Relaxed structures: I4/mcm Ta2B(101) on Pnma ScAlO3(110)

4 cells of Ta2B(101) on 2 of ScAlO3(110), with [1-1-1] along [001]; the film is strained by +3.8% and −3.1% in the plane and +0.0% along its normal. The learned potential PET-MAD placed the film on the substrate, for up to three pairs of terminations. DFT then relaxed up to 6 Å on each side of the interface, with the rest of the substrate held and the rest of the film rigid, and the same atoms of each slab alone.

The interface (36 Al, 28 B, 108 O, 36 Sc and 56 Ta atoms), relaxed in r2SCAN+rVV10:
264
Lattice="4.9255 0 0 0 17.7632 0 0 0 46.08" pbc="T T F"
O 1.853 6.829 6.951
O 1.853 15.71 6.951
Sc 0.083 6.394 7.444
O 4.201 8.263 7.394
Sc 0.083 15.276 7.444
O 4.201 17.145 7.394
O 3.869 4.434 7.541
O 3.869 13.315 7.541
Al 2.651 7.757 8.203
Al 2.651 16.639 8.203
Al 0.103 3.493 8.436
Al 0.103 12.374 8.436
O 1.282 2.21 8.547
O 1.282 11.092 8.547
Sc 0.035 0.516 8.922
Sc 0.035 9.398 8.922
O 0.82 5.021 9.053
O 0.82 13.903 9.053
O 3.518 6.539 9.262
O 1.039 7.615 9.316
O 3.518 15.421 9.262
O 1.039 16.497 9.316
O 2.977 0.311 9.395
Sc 2.766 4.671 9.358
O 2.977 9.193 9.395
Sc 2.766 13.552 9.358
O 3.895 2.799 9.652
O 3.895 11.681 9.652
Al 2.361 1.868 10.216
Al 2.361 10.749 10.216
Al 0.09 6.303 10.327
Al 0.09 15.184 10.327
O 0.885 0.933 10.86
O 0.885 9.815 10.86
O 1.83 3.464 11.055
Sc 2.368 8.005 11.08
O 1.83 12.346 11.055
Sc 2.368 16.886 11.08
O 4.013 4.973 11.272
O 4.013 13.855 11.272
O 1.533 6.104 11.434
O 1.533 14.986 11.434
O 4.342 7.624 11.527
O 4.342 16.506 11.527
Sc 4.799 3.058 11.643
Sc 4.799 11.94 11.643
O 3.37 1.282 11.818
O 3.37 10.164 11.818
Al 4.916 0.327 12.395
Al 2.453 4.769 12.352
Al 4.916 9.209 12.395
Al 2.453 13.651 12.352
O 1.522 8.266 12.956
O 1.522 17.148 12.956
Sc 0.104 6.443 13.15
Sc 0.104 15.324 13.15
O 0.585 1.919 13.263
O 0.585 10.801 13.263
O 3.404 3.487 13.422
O 3.404 12.368 13.422
O 0.941 4.528 13.467
O 0.941 13.41 13.467
O 3.048 6.096 13.627
O 3.048 14.977 13.627
Sc 2.567 1.573 13.74
Sc 2.567 10.454 13.74
O 3.984 8.63 13.933
O 3.984 17.512 13.933
Al 0 3.24 14.501
Al 2.463 7.68 14.501
Al 0 12.121 14.501
Al 2.463 16.562 14.501
O 0.941 6.73 15.069
O 0.941 15.612 15.069
Sc 2.359 4.907 15.262
Sc 2.359 13.788 15.262
O 1.878 0.383 15.375
O 1.878 9.265 15.375
O 3.984 1.951 15.534
O 3.984 10.832 15.534
O 1.522 2.992 15.58
O 1.522 11.874 15.58
O 4.34 4.56 15.739
O 4.34 13.441 15.739
Sc 4.822 0.036 15.852
Sc 4.822 8.918 15.852
O 3.404 7.094 16.046
O 3.404 15.976 16.046
Al 2.463 1.703 16.613
Al 0 6.144 16.613
Al 2.463 10.585 16.613
Al 0 15.026 16.613
O 1.522 5.194 17.181
O 1.522 14.076 17.181
Sc 0.104 3.37 17.374
Sc 0.104 12.252 17.374
O 0.585 7.729 17.487
O 0.585 16.61 17.487
O 3.404 0.415 17.647
O 3.404 9.296 17.647
O 0.941 1.456 17.692
O 0.941 10.338 17.692
O 3.048 3.023 17.851
O 3.048 11.905 17.851
Sc 2.567 7.382 17.965
Sc 2.567 16.264 17.965
O 3.984 5.558 18.158
O 3.984 14.44 18.158
Al 0 0.167 18.726
Al 2.463 4.608 18.726
Al 0 9.049 18.726
Al 2.463 13.49 18.726
O 0.941 3.658 19.293
O 0.941 12.54 19.293
Sc 2.359 1.834 19.486
Sc 2.359 10.716 19.486
O 1.878 6.193 19.6
O 1.878 15.074 19.6
O 3.984 7.76 19.759
O 1.522 8.802 19.805
O 3.984 16.642 19.759
O 1.522 17.683 19.805
O 4.34 1.488 19.964
O 4.34 10.369 19.964
Sc 4.822 5.846 20.077
Sc 4.822 14.727 20.077
O 3.404 4.022 20.27
O 3.404 12.904 20.27
Al 0.032 3.077 20.827
Al 4.915 11.956 20.831
Al 2.462 7.512 20.853
Al 2.464 16.418 20.873
O 1.569 2.128 21.406
O 1.487 10.975 21.38
Sc 0.12 0.367 21.646
Sc 0.087 9.184 21.604
O 0.627 4.677 21.708
O 0.555 13.566 21.715
O 3.441 6.209 21.841
O 3.374 15.101 21.838
O 0.942 7.302 21.936
O 0.899 16.212 22
Sc 2.607 4.307 22.129
O 3.035 8.834 22.08
Sc 2.541 13.202 22.11
O 3.074 17.711 22.163
O 3.931 11.39 22.335
O 4.065 2.478 22.357
Al 0.018 6.012 22.944
Al 2.425 10.426 22.929
Al 2.566 1.55 23.017
Al 4.807 14.888 22.989
O 0.99 0.685 23.617
O 0.919 9.483 23.593
O 1.721 11.962 23.699
O 1.997 3.158 23.785
Sc 2.347 7.798 23.811
Sc 2.176 16.58 23.829
O 4.057 4.636 23.945
O 3.77 13.542 23.917
O 1.599 5.83 24.02
O 1.362 14.653 24.078
O 4.34 7.318 24.229
Sc 0.031 2.749 24.258
Sc 4.681 11.601 24.263
O 4.126 16.123 24.328
O 3.406 9.915 24.422
O 3.604 1.17 24.577
Al 2.516 4.55 24.943
Al 2.025 13.219 24.875
Al 4.777 8.935 25.112
Al 4.72 17.658 25.172
O 1.446 17.008 25.695
Sc 0.334 6.156 25.794
O 1.615 7.948 25.781
O 1.039 3.998 25.908
O 0.587 12.761 25.924
Sc 4.311 14.498 25.94
O 3.065 12.845 26.222
O 3.327 5.543 26.264
Ta 2.864 7.292 27.418
Ta 4.32 11.645 27.424
Ta 1.673 2.837 27.521
Ta 0.688 16.296 27.466
Ta 0.51 8.933 27.81
Ta 3.124 0.085 27.919
Ta 1.806 13.396 27.889
B 4.257 2.24 28.009
Ta 4.13 4.509 28.048
B 3.199 15.523 27.992
B 0.53 6.62 28.109
B 1.813 11.03 28.094
Ta 0.585 0.638 29.293
Ta 1.695 5.042 29.34
Ta 2.984 9.469 29.263
Ta 4.288 13.939 29.284
B 1.553 7.422 29.443
B 2.846 11.858 29.396
B 0.358 2.974 29.511
B 4.143 16.308 29.452
Ta 2.933 2.481 29.945
Ta 4.099 6.945 29.938
Ta 0.455 11.366 29.928
Ta 1.783 15.801 29.924
Ta 3.082 0.113 31.13
Ta 4.273 4.561 31.132
Ta 0.593 8.99 31.129
Ta 1.867 13.434 31.121
B 1.844 4.007 31.525
B 3.101 8.482 31.541
B 4.363 12.917 31.528
B 0.649 17.33 31.496
Ta 3.072 10.828 31.724
Ta 4.315 15.269 31.746
Ta 0.599 1.936 31.767
Ta 1.821 6.385 31.76
Ta 3.09 2.523 32.989
Ta 4.322 6.964 32.989
Ta 0.627 11.405 32.989
Ta 1.859 15.846 32.989
B 1.865 0.461 33.306
B 3.097 4.902 33.306
B 4.328 9.342 33.306
B 0.634 13.783 33.306
Ta 0.644 4.316 33.607
Ta 1.876 8.757 33.607
Ta 3.107 13.197 33.607
Ta 4.338 17.638 33.607
Ta 0.65 1.972 34.867
Ta 1.881 6.413 34.867
Ta 3.113 10.854 34.867
Ta 4.344 15.295 34.867
B 3.035 1.334 35.047
B 4.267 5.774 35.047
B 0.573 10.215 35.047
B 1.804 14.656 35.047
Ta 3.15 3.716 35.501
Ta 4.382 8.156 35.501
Ta 0.688 12.597 35.501
Ta 1.919 17.038 35.501
Ta 4.399 0.019 36.651
Ta 0.704 4.46 36.651
Ta 1.936 8.901 36.651
Ta 3.167 13.342 36.651
B 4.544 2.408 37.135
B 0.85 6.849 37.135
B 2.081 11.29 37.135
B 3.312 15.731 37.135
Ta 2.003 1.703 37.339
Ta 3.235 6.144 37.339
Ta 4.466 10.584 37.339
Ta 0.772 15.025 37.339
B 0.599 3.177 38.615
Ta 3.254 3.74 38.601
B 1.83 7.618 38.615
Ta 4.486 8.18 38.601
B 3.062 12.059 38.615
Ta 0.791 12.621 38.601
B 4.293 16.5 38.615
Ta 2.023 17.062 38.601
Ta 4.451 1.114 39.09
Ta 0.757 5.555 39.09
Ta 1.988 9.996 39.09
Ta 3.22 14.437 39.09

The strained slab of I4/mcm Ta2B(101) alone (28 B and 56 Ta atoms), relaxed in r2SCAN+rVV10:
84
Lattice="4.9255 0 0 0 17.7632 0 0 0 25.6" pbc="T T F"
Ta 1.688 2.836 7.011
Ta 2.92 7.277 7.011
Ta 4.151 11.717 7.01
Ta 0.457 16.158 7.011
B 4.316 2.346 7.487
B 0.622 6.787 7.487
B 1.854 11.228 7.487
B 3.085 15.668 7.487
Ta 2.989 0.187 7.57
Ta 4.22 4.627 7.57
Ta 0.526 9.068 7.57
Ta 1.757 13.509 7.57
Ta 0.509 0.716 8.749
Ta 1.741 5.157 8.749
Ta 2.972 9.597 8.749
Ta 4.203 14.038 8.749
B 0.358 3.08 8.985
B 1.59 7.521 8.985
B 2.82 11.961 8.984
B 4.052 16.402 8.985
Ta 2.912 2.588 9.388
Ta 4.143 7.029 9.388
Ta 0.449 11.47 9.388
Ta 1.68 15.911 9.388
Ta 3.029 0.215 10.621
Ta 4.261 4.656 10.621
Ta 0.566 9.097 10.621
Ta 1.798 13.538 10.621
B 1.825 4.109 10.995
B 3.056 8.55 10.995
B 4.288 12.991 10.996
B 0.594 17.431 10.995
Ta 0.567 2.035 11.239
Ta 1.798 6.475 11.239
Ta 3.029 10.916 11.239
Ta 4.261 15.357 11.239
Ta 3.054 2.62 12.478
Ta 4.286 7.06 12.478
Ta 0.592 11.501 12.478
Ta 1.823 15.942 12.478
B 1.829 0.557 12.795
B 3.061 4.998 12.795
B 4.292 9.439 12.795
B 0.598 13.88 12.795
Ta 0.609 4.412 13.096
Ta 1.84 8.853 13.096
Ta 3.071 13.294 13.096
Ta 4.303 17.735 13.096
Ta 0.614 2.069 14.355
Ta 1.846 6.509 14.355
Ta 3.077 10.95 14.355
Ta 4.308 15.391 14.355
B 3 1.43 14.536
B 4.231 5.871 14.536
B 0.537 10.312 14.536
B 1.768 14.752 14.536
Ta 3.115 3.812 14.99
Ta 4.346 8.253 14.99
Ta 0.652 12.694 14.99
Ta 1.883 17.134 14.99
Ta 4.363 0.116 16.14
Ta 0.669 4.556 16.14
Ta 1.9 8.997 16.14
Ta 3.131 13.438 16.14
B 4.508 2.505 16.624
B 0.814 6.946 16.624
B 2.045 11.386 16.624
B 3.277 15.827 16.624
Ta 1.967 1.799 16.828
Ta 3.199 6.24 16.828
Ta 4.43 10.681 16.828
Ta 0.736 15.121 16.828
B 0.563 3.274 18.104
Ta 3.218 3.836 18.09
B 1.794 7.714 18.104
Ta 4.45 8.277 18.09
B 3.026 12.155 18.104
Ta 0.756 12.718 18.09
B 4.257 16.596 18.104
Ta 1.987 17.158 18.09
Ta 4.415 1.21 18.579
Ta 0.721 5.651 18.579
Ta 1.953 10.092 18.579
Ta 3.184 14.533 18.579

The interface (36 Al, 28 B, 108 O, 36 Sc and 56 Ta atoms), relaxed in r2SCAN+rVV10:
264
Lattice="4.9255 0 0 0 17.7632 0 0 0 46.08" pbc="T T F"
O 2.222 8.846 6.926
O 2.222 17.728 6.926
Sc 2.658 1.879 7.109
Sc 2.658 10.761 7.109
O 4.632 1.795 7.271
O 4.632 10.677 7.271
O 3.269 3.928 7.543
O 3.269 12.809 7.543
Al 4.838 3.369 8.265
Al 2.444 7.834 8.295
Al 4.838 12.251 8.265
Al 2.444 16.716 8.295
O 1.549 2.369 8.76
O 1.549 11.251 8.76
O 0.601 4.911 8.898
O 0.601 13.792 8.898
Sc 0.146 0.689 8.993
Sc 0.146 9.571 8.993
O 3.297 6.521 9.102
O 3.297 15.403 9.102
O 0.899 7.657 9.164
O 0.899 16.539 9.164
Sc 2.523 4.582 9.319
Sc 2.523 13.464 9.319
O 3.107 0.279 9.384
O 3.107 9.16 9.384
O 4.035 2.71 9.764
O 4.035 11.591 9.764
Al 4.898 6.27 10.073
Al 4.898 15.152 10.073
Al 2.482 1.861 10.346
Al 2.482 10.742 10.346
O 0.993 0.883 10.852
O 0.993 9.765 10.852
O 1.874 3.455 11.104
Sc 2.352 7.919 11.056
O 1.874 12.337 11.104
Sc 2.352 16.801 11.056
O 3.973 5.014 11.21
O 3.973 13.896 11.21
O 1.473 6.071 11.293
O 1.473 14.952 11.293
O 4.327 7.622 11.448
O 4.327 16.503 11.448
Sc 4.834 3.153 11.634
Sc 4.834 12.034 11.634
O 3.418 1.281 11.826
O 3.418 10.163 11.826
Al 2.46 4.788 12.299
Al 2.46 13.67 12.299
Al 4.923 0.325 12.355
Al 4.923 9.207 12.355
O 1.522 8.266 12.909
O 1.522 17.148 12.909
Sc 0.104 6.443 13.102
Sc 0.104 15.324 13.102
O 0.585 1.919 13.215
O 0.585 10.801 13.215
O 3.404 3.487 13.375
O 0.941 4.528 13.42
O 3.404 12.368 13.375
O 0.941 13.41 13.42
O 3.048 6.096 13.579
O 3.048 14.977 13.579
Sc 2.567 1.573 13.692
Sc 2.567 10.454 13.692
O 3.984 8.63 13.886
O 3.984 17.512 13.886
Al 0 3.24 14.453
Al 2.463 7.68 14.453
Al 0 12.121 14.453
Al 2.463 16.562 14.453
O 0.941 6.73 15.021
O 0.941 15.612 15.021
Sc 2.359 4.907 15.214
Sc 2.359 13.788 15.214
O 1.878 0.383 15.328
O 1.878 9.265 15.328
O 3.984 1.951 15.487
O 1.522 2.992 15.532
O 3.984 10.832 15.487
O 1.522 11.874 15.532
O 4.34 4.56 15.691
O 4.34 13.441 15.691
Sc 4.822 0.036 15.805
Sc 4.822 8.918 15.805
O 3.404 7.094 15.998
O 3.404 15.976 15.998
Al 2.463 1.703 16.566
Al 0 6.144 16.566
Al 2.463 10.585 16.566
Al 0 15.026 16.566
O 1.522 5.194 17.133
O 1.522 14.076 17.133
Sc 0.104 3.37 17.327
Sc 0.104 12.252 17.327
O 0.585 7.729 17.44
O 0.585 16.61 17.44
O 3.404 0.415 17.599
O 0.941 1.456 17.645
O 3.404 9.296 17.599
O 0.941 10.338 17.645
O 3.048 3.023 17.804
O 3.048 11.905 17.804
Sc 2.567 7.382 17.917
Sc 2.567 16.264 17.917
O 3.984 5.558 18.11
O 3.984 14.44 18.11
Al 0 0.167 18.678
Al 2.463 4.608 18.678
Al 0 9.049 18.678
Al 2.463 13.49 18.678
O 0.941 3.658 19.246
O 0.941 12.54 19.246
Sc 2.359 1.834 19.439
Sc 2.359 10.716 19.439
O 1.878 6.193 19.552
O 1.878 15.074 19.552
O 3.984 7.76 19.712
O 3.984 16.642 19.712
O 1.522 8.802 19.757
O 1.522 17.683 19.757
O 4.34 1.488 19.916
O 4.34 10.369 19.916
Sc 4.822 5.846 20.029
Sc 4.822 14.727 20.029
O 3.404 4.022 20.223
O 3.404 12.904 20.223
Al 4.904 3.072 20.74
Al 2.492 7.519 20.795
Al 0.021 11.969 20.784
Al 2.45 16.377 20.821
O 1.44 2.077 21.324
O 1.548 11.007 21.342
Sc 0.061 0.251 21.512
Sc 0.16 9.193 21.553
O 0.613 13.558 21.667
O 0.585 4.611 21.764
O 3.486 6.258 21.832
O 3.439 15.094 21.798
O 0.999 7.296 21.885
O 0.93 16.165 21.929
O 3.109 8.87 22.005
O 3 17.703 22.004
Sc 2.581 13.243 22.057
O 3.876 2.508 22.223
Sc 2.583 4.412 22.251
O 4.031 11.388 22.301
Al 2.406 1.519 22.781
Al 2.543 10.457 22.852
Al 0.09 6.069 23.031
Al 4.894 14.92 23.055
O 0.783 0.653 23.448
O 1.067 9.522 23.482
Sc 2.491 7.708 23.653
O 1.899 12.056 23.749
O 1.936 3.022 23.785
Sc 4.898 3.002 23.841
Sc 2.256 16.66 23.799
O 1.723 5.763 23.9
O 4.021 13.507 23.899
O 4.048 4.788 24.016
O 1.573 14.721 24.033
O 4.421 7.404 24.152
Sc 4.912 11.607 24.188
O 4.201 16.234 24.212
O 3.136 0.804 24.34
O 3.613 9.966 24.388
Al 2.497 13.462 24.795
Al 4.668 0.103 24.92
Al 0.198 8.817 25.022
Al 2.776 5.176 25.296
O 4.897 2.049 25.588
O 1.879 8.184 25.607
Sc 1.965 1.789 25.722
O 1.214 17.329 25.874
O 0.683 10.452 25.988
O 2.765 3.624 26.225
Sc 2.772 10.06 26.227
O 2.718 12.569 26.242
Ta 2.842 7.268 27.329
Ta 4.223 2.627 27.452
Ta 0.316 16.158 27.453
Ta 1.177 11.89 27.565
Ta 1.647 4.473 27.952
B 0.118 6.689 28.025
Ta 0.171 9.058 28.011
Ta 3.796 13.404 27.984
Ta 2.742 0.06 28.058
B 2.635 15.549 28.054
B 1.461 2.155 28.173
B 3.877 11.109 28.238
Ta 3.998 5.062 29.29
Ta 2.672 9.519 29.321
Ta 0.273 0.605 29.383
Ta 1.407 13.986 29.375
B 0.465 2.982 29.522
B 4.093 7.439 29.459
B 2.791 11.896 29.523
B 1.62 16.322 29.513
Ta 1.557 6.944 29.85
Ta 2.827 2.509 29.979
Ta 3.983 15.817 29.97
Ta 0.291 11.372 30.053
Ta 2.669 0.134 31.181
Ta 1.437 4.584 31.156
Ta 0.181 8.984 31.172
Ta 3.867 13.465 31.198
B 2.606 8.468 31.546
B 3.862 4.045 31.559
B 1.367 12.938 31.596
B 0.155 17.357 31.583
Ta 0.209 1.964 31.802
Ta 3.893 6.394 31.764
Ta 2.641 10.836 31.806
Ta 1.419 15.296 31.805
Ta 2.635 2.539 33.036
Ta 1.403 6.98 33.036
Ta 0.172 11.421 33.036
Ta 3.866 15.861 33.036
B 3.859 0.476 33.353
B 2.628 4.917 33.353
B 1.397 9.358 33.353
B 0.165 13.799 33.353
Ta 0.155 4.332 33.654
Ta 3.849 8.772 33.654
Ta 2.618 13.213 33.654
Ta 1.386 17.654 33.654
Ta 0.149 1.988 34.913
Ta 3.843 6.429 34.913
Ta 2.612 10.87 34.913
Ta 1.381 15.31 34.913
B 2.689 1.349 35.094
B 1.458 5.79 35.094
B 0.227 10.231 35.094
B 3.921 14.672 35.094
Ta 2.574 3.731 35.548
Ta 1.343 8.172 35.548
Ta 0.112 12.613 35.548
Ta 3.806 17.054 35.548
Ta 1.326 0.035 36.698
Ta 0.095 4.476 36.698
Ta 3.789 8.916 36.698
Ta 2.558 13.357 36.698
B 1.181 2.424 37.182
B 4.875 6.865 37.182
B 3.644 11.306 37.182
B 2.412 15.746 37.182
Ta 3.722 1.718 37.386
Ta 2.49 6.159 37.386
Ta 1.259 10.6 37.386
Ta 0.028 15.041 37.386
Ta 2.47 3.755 38.648
Ta 1.239 8.196 38.648
Ta 0.008 12.637 38.648
Ta 3.702 17.078 38.648
B 0.2 3.193 38.662
B 3.894 7.634 38.662
B 2.663 12.075 38.662
B 1.432 16.515 38.662
Ta 1.274 1.13 39.137
Ta 0.042 5.571 39.137
Ta 3.736 10.011 39.137
Ta 2.505 14.452 39.137
